Relaxed structures from a DFT study of N at the coincidence interface of Ru(0001) with N-terminated TiN(111)

They can include metastable forms and reference structures, such as a clean host or a free molecule. Learned potentials proposed many of the starting structures, and made any amorphous part.

A periodic cell (N53Ru96Ti39), relaxed in r2SCAN with the first 42 atoms held:
188
Lattice="10.8172 0 0 -5.4086 9.368 0 0 0 21.232" pbc="T T T"
Ti 9.142 0.447 17.533
Ti 2.053 4.12 17.533
Ti -0.006 6.266 17.526
Ti 2.904 6.96 17.526
Ti -2.039 8.423 17.533
Ti 0.849 9.133 17.526
Ti 4.146 1.973 17.613
Ti 7.047 2.635 17.568
Ti -0.863 3.334 17.613
Ti 4.995 4.84 17.568
Ti -2.886 5.515 17.568
Ti 5.872 7.684 17.613
Ti 1.249 1.207 17.658
N 6.658 4.33 18.434
N 5.812 1.442 18.498
N 8.687 2.13 18.496
N 3.737 3.673 18.496
N -1.236 5.042 18.498
N 4.58 6.506 18.498
N -3.269 7.188 18.496
N 1.652 5.78 18.646
N -0.401 7.94 18.646
N 2.496 8.638 18.646
N 2.963 0.699 18.653
N 0.832 2.946 18.653
N 5.36 9.345 18.653
Ru 1.287 4.35 20.306
Ru -1.457 8.971 20.306
Ru 3.917 9.037 20.306
Ru 2.669 1.918 20.371
Ru 5.381 1.933 20.412
Ru 8.085 2.048 20.424
Ru -0.076 2.082 20.371
Ru 3.967 4.235 20.424
Ru 6.658 4.33 20.426
Ru -1.445 4.423 20.412
Ru 2.571 6.641 20.393
Ru 5.22 6.634 20.412
Ru -2.897 6.708 20.424
Ru -0.116 6.714 20.393
Ru -4.254 8.991 20.371
Ru 1.291 9.004 20.393
Ru -0.106 0.439 1.212
Ru 2.591 0.42 1.213
Ru 5.294 0.415 1.218
Ru 8.013 0.431 1.207
Ru -1.439 2.775 1.236
Ru 1.259 2.765 1.212
Ru 3.949 2.751 1.235
Ru 6.661 2.776 1.246
Ru -2.816 5.112 1.246
Ru -0.089 5.108 1.218
Ru 2.601 5.106 1.207
Ru 5.307 5.104 1.246
Ru -4.175 7.466 1.235
Ru -1.461 7.456 1.207
Ru 1.248 7.453 1.204
Ru 3.947 7.468 1.218
Ru 8.006 1.991 3.349
Ru 1.256 4.334 3.335
Ru 3.956 4.329 3.35
Ru -2.811 6.668 3.35
Ru -0.107 6.673 3.334
Ru 2.6 6.669 3.333
Ru -1.456 9.005 3.336
Ru 1.251 9.015 3.333
Ru 3.945 9.018 3.335
Ru -0.101 1.994 3.364
Ru 2.604 1.982 3.364
Ru 5.318 1.981 3.354
Ru -1.457 4.345 3.354
Ru 6.657 4.33 3.361
Ru 5.292 6.664 3.354
Ru -4.168 9.012 3.364
Ru -0.111 0.42 5.48
Ru 2.608 0.427 5.481
Ru 5.305 0.428 5.5
Ru 8 0.423 5.496
Ru -1.472 2.77 5.46
Ru 1.241 2.779 5.48
Ru 3.958 2.781 5.46
Ru 6.649 2.77 5.504
Ru -2.807 5.107 5.505
Ru -0.108 5.114 5.5
Ru 2.598 5.12 5.496
Ru 5.304 5.117 5.504
Ru -4.157 7.441 5.461
Ru -1.451 7.45 5.496
Ru 1.246 7.454 5.5
Ru 3.949 7.452 5.5
Ru -0.205 2.035 7.575
Ru 5.287 1.997 7.642
Ru 7.999 1.994 7.636
Ru 2.689 2.05 7.575
Ru -1.459 4.311 7.64
Ru 3.96 4.333 7.636
Ru 1.254 4.364 7.592
Ru -2.812 6.662 7.635
Ru -0.099 6.668 7.639
Ru 2.598 6.681 7.64
Ru 5.318 6.682 7.641
Ru -4.154 8.904 7.575
Ru -1.432 8.99 7.593
Ru 1.239 9.01 7.641
Ru 3.917 9.004 7.594
Ru 6.654 4.33 7.665
N 1.246 1.208 8.759
Ru 7.998 0.362 9.689
Ru 5.303 0.471 9.698
Ru 9.254 2.687 9.726
Ru 3.931 2.9 9.725
Ru -0.15 5.088 9.695
Ru 2.544 5.15 9.688
Ru -4.04 7.403 9.725
Ru 3.989 7.431 9.698
Ru -1.401 7.477 9.688
Ru 1.244 7.451 9.734
Ru -0.151 0.333 9.759
Ru 2.701 0.434 9.758
Ru 6.581 2.738 9.76
Ru 1.186 2.856 9.759
Ru -2.75 5.062 9.755
Ru 5.309 5.192 9.759
N 6.659 4.329 11.343
N 5.852 1.418 11.485
N -1.23 5.091 11.488
N 1.66 5.796 11.485
N 4.539 6.486 11.487
N -0.388 7.93 11.48
N 2.482 8.636 11.483
N 8.774 2.177 11.61
N 3.735 3.575 11.61
N -3.35 7.241 11.609
N 10.775 0.016 11.68
N 2.929 0.686 11.679
N 0.862 2.923 11.681
Ti 7.525 0.959 12.544
Ti 5.436 3.086 12.485
Ti 8.35 3.895 12.485
Ti 3.306 5.268 12.542
Ti 6.195 6.014 12.485
Ti -1.668 6.768 12.544
Ti 4.614 0.219 12.563
Ti -0.404 1.726 12.554
Ti 2.525 2.382 12.554
Ti 0.428 4.616 12.563
Ti 1.251 7.454 12.582
Ti 4.119 8.16 12.564
Ti -3.779 8.886 12.553
N 7.068 2.657 13.818
N 5.004 4.813 13.818
N -2.914 5.522 13.817
N -0.003 6.255 13.839
N 2.915 6.968 13.839
N 0.838 9.138 13.839
N 9.15 0.478 13.87
N 1.25 1.208 13.919
N 4.176 1.934 13.863
N -0.842 3.379 13.863
N 2.077 4.099 13.871
N 5.824 7.679 13.862
N -2.068 8.415 13.87
Ti 5.818 1.429 15.046
Ti 8.726 2.166 15.048
Ti 3.75 3.622 15.048
Ti 6.659 4.33 15.003
Ti -1.228 5.054 15.045
Ti 4.566 6.508 15.046
Ti -3.318 7.204 15.048
Ti -0.001 0.002 15.088
Ti 2.918 0.727 15.088
Ti 0.831 2.894 15.088
Ti 1.673 5.796 15.051
Ti -0.398 7.915 15.052
Ti 2.474 8.65 15.052
N 7.494 0.966 16.245
N 5.409 3.128 16.216
N 8.324 3.849 16.215
N 3.326 5.289 16.244
N 6.242 6.014 16.215
N -1.662 6.738 16.245
N 4.582 0.247 16.262
N -0.404 1.689 16.292
N 2.493 2.399 16.292
N 0.416 4.574 16.262
N 1.25 7.453 16.27
N 4.16 8.171 16.262
N -3.749 8.903 16.292

A periodic cell (N53Ru95Ti39), relaxed in r2SCAN with the first 42 atoms held:
187
Lattice="10.8172 0 0 -5.4086 9.368 0 0 0 21.232" pbc="T T T"
Ti 9.142 0.447 17.533
Ti 2.053 4.12 17.533
Ti -0.006 6.266 17.526
Ti 2.904 6.96 17.526
Ti -2.039 8.423 17.533
Ti 0.849 9.133 17.526
Ti 4.146 1.973 17.613
Ti 7.047 2.635 17.568
Ti -0.863 3.334 17.613
Ti 4.995 4.84 17.568
Ti -2.886 5.515 17.568
Ti 5.872 7.684 17.613
Ti 1.249 1.207 17.658
N 6.658 4.33 18.434
N 5.812 1.442 18.498
N 8.687 2.13 18.496
N 3.737 3.673 18.496
N -1.236 5.042 18.498
N 4.58 6.506 18.498
N -3.269 7.188 18.496
N 1.652 5.78 18.646
N -0.401 7.94 18.646
N 2.496 8.638 18.646
N 2.963 0.699 18.653
N 0.832 2.946 18.653
N 5.36 9.345 18.653
Ru 1.287 4.35 20.306
Ru -1.457 8.971 20.306
Ru 3.917 9.037 20.306
Ru 2.669 1.918 20.371
Ru 5.381 1.933 20.412
Ru 8.085 2.048 20.424
Ru -0.076 2.082 20.371
Ru 3.967 4.235 20.424
Ru 6.658 4.33 20.426
Ru -1.445 4.423 20.412
Ru 2.571 6.641 20.393
Ru 5.22 6.634 20.412
Ru -2.897 6.708 20.424
Ru -0.116 6.714 20.393
Ru -4.254 8.991 20.371
Ru 1.291 9.004 20.393
Ru -0.105 0.439 1.209
Ru 2.592 0.42 1.21
Ru 5.295 0.416 1.226
Ru 8.012 0.432 1.215
Ru -1.439 2.776 1.242
Ru 1.26 2.766 1.209
Ru 3.951 2.752 1.241
Ru -0.089 5.109 1.226
Ru 2.604 5.107 1.215
Ru -4.173 7.464 1.242
Ru -1.46 7.453 1.215
Ru 1.249 7.453 1.207
Ru 3.949 7.467 1.226
Ru 6.662 2.775 1.252
Ru -2.813 5.113 1.251
Ru 5.307 5.106 1.251
Ru 1.257 4.33 3.337
Ru -0.106 6.672 3.346
Ru 2.603 6.669 3.346
Ru -1.459 9.007 3.337
Ru 1.251 9.017 3.346
Ru 3.949 9.021 3.336
Ru -0.099 1.993 3.363
Ru 2.603 1.981 3.364
Ru 5.315 1.982 3.361
Ru 8.011 1.992 3.358
Ru -1.454 4.342 3.362
Ru 3.957 4.327 3.358
Ru 6.659 4.33 3.363
Ru -2.811 6.671 3.358
Ru 5.296 6.667 3.362
Ru -4.166 9.014 3.363
Ru -0.103 0.423 5.499
Ru 2.605 0.431 5.499
Ru 5.296 0.43 5.528
Ru 8.008 0.424 5.524
Ru -1.458 2.765 5.502
Ru 1.244 2.772 5.499
Ru 3.95 2.773 5.5
Ru 6.648 2.774 5.504
Ru -2.805 5.103 5.506
Ru -0.1 5.104 5.528
Ru 2.599 5.115 5.523
Ru 5.313 5.119 5.505
Ru -4.155 7.455 5.502
Ru -1.451 7.455 5.523
Ru 1.249 7.454 5.482
Ru 3.959 7.461 5.527
Ru -0.104 1.98 7.607
Ru 2.595 1.993 7.607
Ru 7.979 1.999 7.635
Ru 1.258 4.318 7.633
Ru 3.978 4.352 7.634
Ru -2.8 6.641 7.635
Ru -4.152 9.018 7.608
Ru -1.47 9.014 7.633
Ru 3.961 9.029 7.634
Ru 5.306 1.997 7.66
Ru -1.461 4.326 7.66
Ru 6.658 4.331 7.683
Ru -0.118 6.65 7.663
Ru 2.629 6.671 7.662
Ru 5.313 6.668 7.659
Ru 1.236 9.039 7.665
N 1.25 7.452 8.78
Ru -0.062 0.382 9.667
Ru 8.014 0.401 9.724
Ru 2.619 0.486 9.666
Ru -1.5 2.658 9.683
Ru 1.19 2.757 9.666
Ru 3.88 2.865 9.682
Ru 2.577 5.123 9.721
Ru -4.04 7.47 9.682
Ru -1.433 7.473 9.721
Ru 5.256 0.497 9.758
Ru 6.587 2.726 9.799
Ru -0.138 5.035 9.759
Ru -2.733 5.073 9.797
Ru 5.302 5.195 9.796
Ru 4.037 7.461 9.758
N 6.659 4.33 11.291
N 5.858 1.44 11.492
N -1.254 5.084 11.492
N 1.644 5.743 11.464
N 4.554 6.468 11.491
N -0.429 7.967 11.464
N 2.532 8.65 11.463
N 10.793 0.024 11.638
N 2.912 0.698 11.638
N 8.78 2.172 11.586
N 0.86 2.904 11.638
N 3.728 3.575 11.586
N -3.35 7.246 11.586
Ti 1.25 7.454 12.423
Ti 7.532 0.958 12.542
Ti -0.394 1.712 12.521
Ti 2.509 2.381 12.519
Ti 5.416 3.1 12.499
Ti 8.344 3.871 12.499
Ti 3.3 5.262 12.541
Ti 6.214 6.022 12.498
Ti -1.673 6.774 12.542
Ti -3.772 8.9 12.519
Ti 4.595 0.232 12.562
Ti 0.422 4.594 12.563
Ti 4.141 8.168 12.561
N 7.068 2.654 13.811
N 5.001 4.814 13.811
N -2.912 5.524 13.811
N 0.002 6.262 13.809
N 2.905 6.969 13.809
N 0.841 9.13 13.809
N 9.159 0.478 13.859
N 1.249 1.208 13.909
N 4.172 1.936 13.851
N -0.842 3.375 13.853
N 2.071 4.09 13.859
N 5.826 7.681 13.852
N -2.074 8.423 13.859
Ti 5.824 1.438 15.043
Ti 8.732 2.164 15.044
Ti 3.744 3.619 15.044
Ti 6.658 4.33 15.001
Ti -1.237 5.055 15.043
Ti 1.668 5.807 15.028
Ti 4.569 6.5 15.043
Ti -3.32 7.209 15.044
Ti -0.386 7.913 15.029
Ti 2.466 8.639 15.029
Ti 2.922 0.73 15.08
Ti 0.826 2.897 15.08
Ti 5.406 9.366 15.08
N 7.494 0.961 16.238
N 5.407 3.126 16.214
N 8.326 3.85 16.214
N 3.321 5.292 16.238
N 6.241 6.016 16.214
N -1.659 6.74 16.238
N 4.583 0.246 16.253
N -0.404 1.687 16.288
N 2.491 2.4 16.288
N 0.416 4.576 16.254
N 1.249 7.453 16.262
N 4.158 8.17 16.254
N -3.747 8.905 16.288

A periodic cell (N53Ru95Ti39), relaxed in r2SCAN with the first 42 atoms held:
187
Lattice="10.8172 0 0 -5.4086 9.368 0 0 0 21.232" pbc="T T T"
Ti 9.142 0.447 17.533
Ti 2.053 4.12 17.533
Ti -0.006 6.266 17.526
Ti 2.904 6.96 17.526
Ti -2.039 8.423 17.533
Ti 0.849 9.133 17.526
Ti 4.146 1.973 17.613
Ti 7.047 2.635 17.568
Ti -0.863 3.334 17.613
Ti 4.995 4.84 17.568
Ti -2.886 5.515 17.568
Ti 5.872 7.684 17.613
Ti 1.249 1.207 17.658
N 6.658 4.33 18.434
N 5.812 1.442 18.498
N 8.687 2.13 18.496
N 3.737 3.673 18.496
N -1.236 5.042 18.498
N 4.58 6.506 18.498
N -3.269 7.188 18.496
N 1.652 5.78 18.646
N -0.401 7.94 18.646
N 2.496 8.638 18.646
N 2.963 0.699 18.653
N 0.832 2.946 18.653
N 5.36 9.345 18.653
Ru 1.287 4.35 20.306
Ru -1.457 8.971 20.306
Ru 3.917 9.037 20.306
Ru 2.669 1.918 20.371
Ru 5.381 1.933 20.412
Ru 8.085 2.048 20.424
Ru -0.076 2.082 20.371
Ru 3.967 4.235 20.424
Ru 6.658 4.33 20.426
Ru -1.445 4.423 20.412
Ru 2.571 6.641 20.393
Ru 5.22 6.634 20.412
Ru -2.897 6.708 20.424
Ru -0.116 6.714 20.393
Ru -4.254 8.991 20.371
Ru 1.291 9.004 20.393
Ru -0.109 0.437 1.208
Ru 2.594 0.42 1.209
Ru 5.292 0.416 1.221
Ru 8.013 0.432 1.21
Ru -1.444 2.778 1.244
Ru 1.257 2.77 1.208
Ru 3.951 2.755 1.244
Ru 6.661 2.779 1.25
Ru -2.818 5.112 1.249
Ru -0.088 5.108 1.221
Ru 2.6 5.106 1.21
Ru 5.308 5.104 1.249
Ru -4.175 7.462 1.244
Ru -1.462 7.457 1.21
Ru 1.247 7.454 1.208
Ru 3.947 7.47 1.221
Ru 1.253 4.332 3.34
Ru -0.109 6.675 3.341
Ru 2.6 6.671 3.341
Ru -1.461 9.01 3.34
Ru 1.249 9.018 3.341
Ru 3.946 9.021 3.339
Ru -0.104 1.995 3.353
Ru 2.603 1.985 3.354
Ru 5.313 1.986 3.358
Ru 8.005 1.995 3.356
Ru -1.46 4.343 3.358
Ru 3.957 4.331 3.356
Ru 6.655 4.332 3.382
Ru -2.814 6.669 3.356
Ru 5.294 6.667 3.358
Ru -4.169 9.013 3.353
Ru -0.104 0.426 5.485
Ru 2.598 0.437 5.484
Ru 5.297 0.428 5.515
Ru 8.002 0.424 5.506
Ru -1.465 2.769 5.506
Ru 1.237 2.772 5.484
Ru 3.947 2.779 5.505
Ru 6.644 2.803 5.502
Ru -2.835 5.093 5.503
Ru -0.104 5.114 5.515
Ru 2.591 5.122 5.505
Ru 5.332 5.108 5.502
Ru -4.159 7.455 5.506
Ru -1.453 7.457 5.506
Ru 1.244 7.457 5.5
Ru 3.947 7.462 5.514
Ru -0.107 1.98 7.601
Ru 2.585 1.997 7.601
Ru 5.289 1.995 7.628
Ru 7.981 2.002 7.612
Ru -1.461 4.323 7.627
Ru 1.25 4.33 7.614
Ru 3.966 4.35 7.612
Ru -2.811 6.651 7.613
Ru -0.093 6.675 7.645
Ru 2.587 6.693 7.646
Ru 5.305 6.686 7.629
Ru -4.155 9.025 7.601
Ru -1.468 9.012 7.616
Ru 1.234 9.004 7.646
Ru 3.946 9.026 7.617
N 6.645 4.338 8.756
Ru -0.075 0.38 9.658
Ru 7.987 0.38 9.682
Ru 2.624 0.485 9.658
Ru 5.288 0.47 9.693
Ru -1.506 2.663 9.661
Ru 1.185 2.772 9.658
Ru 3.875 2.868 9.659
Ru -0.142 5.084 9.69
Ru 2.552 5.157 9.681
Ru -4.05 7.474 9.662
Ru -1.41 7.468 9.682
Ru 1.238 7.459 9.734
Ru 3.983 7.453 9.699
Ru 6.566 2.718 9.829
Ru -2.728 5.066 9.832
Ru 5.285 5.22 9.826
N 6.661 4.328 11.438
N 5.848 1.417 11.48
N -1.226 5.085 11.482
N 1.662 5.79 11.476
N 4.545 6.493 11.481
N -0.391 7.933 11.469
N 2.49 8.635 11.468
N 10.785 0.024 11.63
N 2.917 0.689 11.63
N 8.787 2.183 11.578
N 0.867 2.909 11.631
N 3.739 3.558 11.581
N -3.36 7.249 11.576
Ti 4.601 0.227 12.549
Ti 7.529 0.958 12.518
Ti -0.392 1.718 12.512
Ti 2.516 2.375 12.513
Ti 5.424 3.097 12.522
Ti 8.349 3.873 12.52
Ti 0.429 4.6 12.546
Ti 3.311 5.263 12.513
Ti 6.218 6.019 12.519
Ti -1.67 6.769 12.517
Ti -3.778 8.898 12.513
Ti 1.252 7.454 12.578
Ti 4.136 8.165 12.551
N 7.077 2.651 13.818
N 4.998 4.809 13.818
N -2.911 5.531 13.816
N -0.004 6.254 13.827
N 2.917 6.965 13.827
N 0.841 9.139 13.827
N 9.154 0.479 13.856
N 1.251 1.208 13.901
N 4.168 1.93 13.853
N -0.833 3.372 13.854
N 2.077 4.096 13.856
N 5.827 7.687 13.852
N -2.069 8.417 13.856
Ti 5.825 1.425 15.04
Ti 8.731 2.161 15.041
Ti 3.745 3.62 15.041
Ti 6.66 4.33 15.019
Ti -1.227 5.061 15.039
Ti 1.674 5.796 15.04
Ti 4.562 6.505 15.04
Ti -3.316 7.209 15.041
Ti -0.395 7.915 15.041
Ti 2.474 8.647 15.042
Ti 2.922 0.731 15.078
Ti 0.826 2.893 15.078
Ti -5.406 9.366 15.078
N 7.497 0.962 16.242
N 5.408 3.126 16.215
N 8.327 3.848 16.215
N 3.323 5.289 16.241
N 6.243 6.016 16.215
N -1.66 6.74 16.242
N 4.581 0.245 16.257
N -0.402 1.688 16.288
N 2.492 2.398 16.287
N 0.419 4.574 16.256
N 1.25 7.453 16.265
N 4.159 8.172 16.257
N -3.749 8.906 16.287

A slab (N53Ru96Ti39), relaxed in r2SCAN with the first 42 atoms held:
188
Lattice="10.8172 0 0 -5.4086 9.368 0 0 0 32.32" pbc="T T F"
Ti 9.144 0.447 12.426
Ti 2.055 4.119 12.426
Ti -0.004 6.265 12.419
Ti 2.906 6.959 12.419
Ti -2.037 8.423 12.426
Ti 0.85 9.132 12.419
Ti 4.148 1.972 12.506
Ti 7.049 2.635 12.461
Ti -0.861 3.333 12.506
Ti 4.997 4.84 12.461
Ti -2.885 5.514 12.461
Ti 5.874 7.683 12.506
Ti 1.251 1.207 12.551
N 6.66 4.33 13.327
N 5.814 1.442 13.391
N 8.689 2.129 13.389
N 3.739 3.672 13.389
N -1.234 5.041 13.391
N 4.582 6.506 13.391
N -3.267 7.187 13.389
N 2.965 0.698 13.546
N 0.834 2.946 13.546
N 1.654 5.78 13.539
N -0.399 7.939 13.539
N 2.498 8.637 13.539
N 5.362 9.345 13.546
Ru 1.289 4.349 15.199
Ru -1.455 8.971 15.199
Ru 3.919 9.037 15.199
Ru 2.671 1.917 15.264
Ru 5.382 1.933 15.306
Ru 8.087 2.047 15.318
Ru -0.074 2.081 15.264
Ru 3.969 4.234 15.318
Ru 6.66 4.33 15.319
Ru -1.444 4.422 15.306
Ru 2.573 6.64 15.287
Ru 5.222 6.634 15.306
Ru -2.895 6.707 15.318
Ru -0.114 6.713 15.287
Ru -4.252 8.99 15.264
Ru 1.293 9.004 15.287
N 0.007 0.008 6.517
N 2.911 0.729 6.517
N 5.824 1.448 6.505
N 8.743 2.166 6.507
N 0.835 2.884 6.517
N 3.744 3.607 6.507
N 6.66 4.33 6.499
N -1.245 5.047 6.505
N 1.667 5.767 6.503
N 4.581 6.494 6.505
N -3.325 7.216 6.507
N -0.417 7.935 6.503
N 2.502 8.655 6.503
Ti 1.251 7.452 7.244
Ti 4.575 0.246 7.26
Ti 7.489 0.969 7.253
Ti -0.415 1.687 7.272
Ti 2.5 2.409 7.272
Ti 5.41 3.131 7.252
Ti 8.322 3.848 7.252
Ti 0.421 4.567 7.26
Ti 3.334 5.292 7.253
Ti 6.245 6.011 7.252
Ti -1.662 6.728 7.253
Ti 4.165 8.177 7.26
Ti -3.741 8.892 7.272
N 9.162 0.487 8.802
N 1.251 1.207 8.825
N 4.157 1.929 8.804
N 7.078 2.651 8.793
N -0.827 3.362 8.804
N 2.08 4.084 8.803
N 4.997 4.807 8.793
N -2.913 5.531 8.793
N 0.001 6.249 8.787
N 2.918 6.971 8.788
N 5.832 7.697 8.804
N -2.081 8.418 8.803
N 0.834 9.137 8.787
Ti 0.008 0.006 9.946
Ti 2.912 0.732 9.946
Ti 5.81 1.435 9.915
Ti 8.737 2.157 9.917
Ti 0.832 2.884 9.945
Ti 3.74 3.617 9.917
Ti 6.659 4.33 9.888
Ti -1.226 5.041 9.915
Ti 1.673 5.783 9.905
Ti 4.578 6.513 9.916
Ti -3.315 7.215 9.916
Ti -0.406 7.922 9.905
Ti 2.486 8.652 9.905
N 4.578 0.24 11.143
N 7.492 0.962 11.126
N 5.406 3.124 11.11
N 8.33 3.847 11.11
N 0.425 4.572 11.142
N 3.326 5.293 11.126
N 6.242 6.017 11.11
N -1.657 6.735 11.126
N 1.251 7.452 11.139
N 4.159 8.178 11.142
N -0.403 1.688 11.176
N 2.495 2.399 11.175
N -3.746 8.902 11.176
Ru -0.103 0.434 17.344
Ru 2.597 0.418 17.334
Ru 5.297 0.414 17.346
Ru 8.018 0.43 17.334
Ru 1.264 2.766 17.343
Ru -0.083 5.108 17.345
Ru 2.604 5.102 17.337
Ru -1.459 7.457 17.336
Ru 1.251 7.453 17.333
Ru 3.951 7.47 17.348
Ru -1.437 2.777 17.37
Ru 3.952 2.751 17.366
Ru 6.667 2.776 17.373
Ru -2.812 5.111 17.373
Ru 5.31 5.103 17.372
Ru -4.173 7.466 17.366
Ru -0.093 1.992 19.479
Ru 2.611 1.982 19.496
Ru 5.317 1.987 19.483
Ru 8.016 1.997 19.489
Ru -1.453 4.339 19.488
Ru 1.263 4.329 19.476
Ru 3.961 4.323 19.486
Ru 6.663 4.33 19.496
Ru -2.813 6.671 19.484
Ru -0.101 6.673 19.465
Ru 2.61 6.668 19.466
Ru 5.304 6.669 19.486
Ru -4.161 9.013 19.495
Ru -1.455 9.009 19.471
Ru 1.256 9.016 19.465
Ru 3.957 9.018 19.478
Ru -0.098 0.425 21.641
Ru 2.608 0.428 21.625
Ru 5.312 0.426 21.63
Ru 8.017 0.426 21.616
Ru -1.449 2.771 21.634
Ru 1.255 2.773 21.64
Ru 3.956 2.769 21.639
Ru 6.665 2.768 21.643
Ru -2.799 5.112 21.644
Ru -0.095 5.114 21.621
Ru 2.602 5.112 21.637
Ru 5.309 5.113 21.643
Ru -4.156 7.458 21.639
Ru -1.448 7.456 21.625
Ru 1.255 7.454 21.619
Ru 3.956 7.458 21.642
Ru -0.099 1.988 23.718
Ru 2.602 1.995 23.784
Ru 5.309 1.991 23.767
Ru 8.02 1.995 23.782
Ru -1.452 4.325 23.782
Ru 1.257 4.326 23.779
Ru 3.956 4.33 23.771
Ru 6.664 4.331 23.774
Ru -2.804 6.674 23.767
Ru -0.098 6.683 23.76
Ru 2.607 6.671 23.766
Ru 5.31 6.676 23.772
Ru -4.16 9.017 23.784
Ru -1.443 9.011 23.761
Ru 1.248 9.011 23.761
Ru 3.964 9.018 23.78
Ru 2.67 0.395 25.806
Ru 5.314 0.425 25.812
Ru 7.955 0.393 25.804
Ru 3.945 2.77 25.822
Ru 6.677 2.769 25.82
Ru -2.795 5.1 25.82
Ru 2.597 5.102 25.823
Ru 5.31 5.114 25.812
Ru -0.095 5.186 25.803
Ru -4.162 7.467 25.823
Ru -1.446 7.457 25.811
Ru 1.254 7.455 25.81
Ru 3.964 7.468 25.822
Ru -0.096 0.338 25.882
Ru -1.528 2.816 25.88
Ru 1.333 2.817 25.88
N -0.098 1.99 26.848
